Relaxed crystal structures

CsY3O5 (Pnma), relaxed in HSE06:
{"group": "Pnma", "cell": {"a": 10.513, "b": 3.48, "c": 17.341}, "sites": [["Cs", "4c", 0.0385, 0.25, 0.1268], ["Y", "4c", 0.0966, 0.25, 0.6628], ["Y", "4c", 0.195, 0.25, 0.317], ["Y", "4c", 0.3502, 0.25, 0.9884], ["O", "4c", 0.0256, 0.25, 0.42], ["O", "4c", 0.2148, 0.25, 0.5544], ["O", "4c", 0.2266, 0.25, 0.8885], ["O", "4c", 0.3226, 0.25, 0.2182], ["O", "4c", 0.4198, 0.25, 0.7722]]}

La2PbO (P4/nmm), relaxed in HSE06:
{"group": "P4/nmm", "origin": 2, "cell": {"a": 4.781, "c": 9.364}, "sites": [["La", "2a", 0.75, 0.25, 0], ["La", "2c", 0.25, 0.25, 0.3351], ["Pb", "2c", 0.25, 0.25, 0.706], ["O", "2c", 0.25, 0.25, 0.0805]]}

La2PbO (R-3m), relaxed in HSE06:
{"group": "R-3m", "cell": {"a": 3.793, "c": 24.016}, "sites": [["La", "6c", 0, 0, 0.2768], ["Pb", "3b", 0, 0, 0.5], ["O", "3a", 0, 0, 0]]}

TlHgO (C2/m), relaxed in HSE06:
{"group": "C2/m", "cell": {"a": 15.324, "b": 3.727, "c": 5.57, "beta": 96.63}, "sites": [["Tl", "4i", 0.1878, 0, 0.2155], ["Hg", "4i", 0.4325, 0, 0.3404], ["O", "4i", 0.331, 0, 0.073]]}

Y3MoO6 (Ia-3), relaxed in HSE06:
{"group": "Ia-3", "cell": {"a": 10.402}, "sites": [["Y", "24d", 0.9657, 0, 0.25], ["Mo", "8b", 0.25, 0.25, 0.25], ["O", "48e", 0.3861, 0.1556, 0.3774]]}
